Relaxed structures: Fm-3m BaS(100) on Pnna GeAsSe(001)

5 cells of BaS(100) on 2 of GeAsSe(001), with [031] along [100]; the film is strained by +0.9% and +0.8% in the plane and −0.1% along its normal. The learned potential PET-MAD placed the film on the substrate, for up to three pairs of terminations. DFT then relaxed up to 6 Å on each side of the interface, with the rest of the substrate held and the rest of the film rigid, and the same atoms of each slab alone.

The strained slab of Fm-3m BaS(100) alone (30 Ba and 30 S atoms), relaxed in r2SCAN+rVV10:
60
Lattice="10.1823 0 0 0 10.1889 0 0 0 30.24" pbc="T T F"
Ba 9.064 0.072 7.2
S 1.939 1.092 7.2
Ba 4.993 2.107 7.196
S 8.045 3.131 7.201
Ba 0.922 4.15 7.197
S 3.974 5.168 7.2
Ba 7.026 6.182 7.195
S 10.082 7.205 7.201
Ba 2.955 8.225 7.196
S 6.009 9.244 7.201
S 9.062 0.074 10.32
Ba 1.938 1.095 10.324
S 4.99 2.113 10.317
Ba 8.046 3.132 10.327
S 0.919 4.152 10.319
Ba 3.973 5.168 10.325
S 7.026 6.188 10.318
Ba 10.082 7.209 10.324
S 2.953 8.229 10.317
Ba 6.008 9.242 10.323
Ba 9.063 0.074 13.527
S 1.935 1.093 13.527
Ba 4.99 2.112 13.527
S 8.044 3.131 13.527
Ba 0.917 4.15 13.527
S 3.972 5.169 13.527
Ba 7.026 6.187 13.527
S 10.081 7.206 13.527
Ba 2.953 8.225 13.527
S 6.008 9.244 13.527
S 9.063 0.074 16.72
Ba 1.935 1.093 16.72
S 4.99 2.112 16.72
Ba 8.044 3.131 16.72
S 0.917 4.15 16.72
Ba 3.972 5.169 16.72
S 7.026 6.187 16.72
Ba 10.081 7.206 16.72
S 2.953 8.225 16.72
Ba 6.008 9.244 16.72
Ba 9.067 0.074 19.919
S 1.936 1.093 19.926
Ba 4.994 2.112 19.919
S 8.045 3.131 19.926
Ba 0.921 4.15 19.919
S 3.972 5.168 19.926
Ba 7.03 6.188 19.919
S 10.082 7.206 19.926
Ba 2.957 8.225 19.919
S 6.009 9.244 19.926
S 9.066 0.08 23.045
Ba 1.938 1.101 23.044
S 4.993 2.118 23.045
Ba 8.047 3.139 23.044
S 0.92 4.156 23.045
Ba 3.974 5.177 23.044
S 7.03 6.194 23.045
Ba 10.084 7.214 23.044
S 2.957 8.231 23.045
Ba 6.011 9.252 23.044
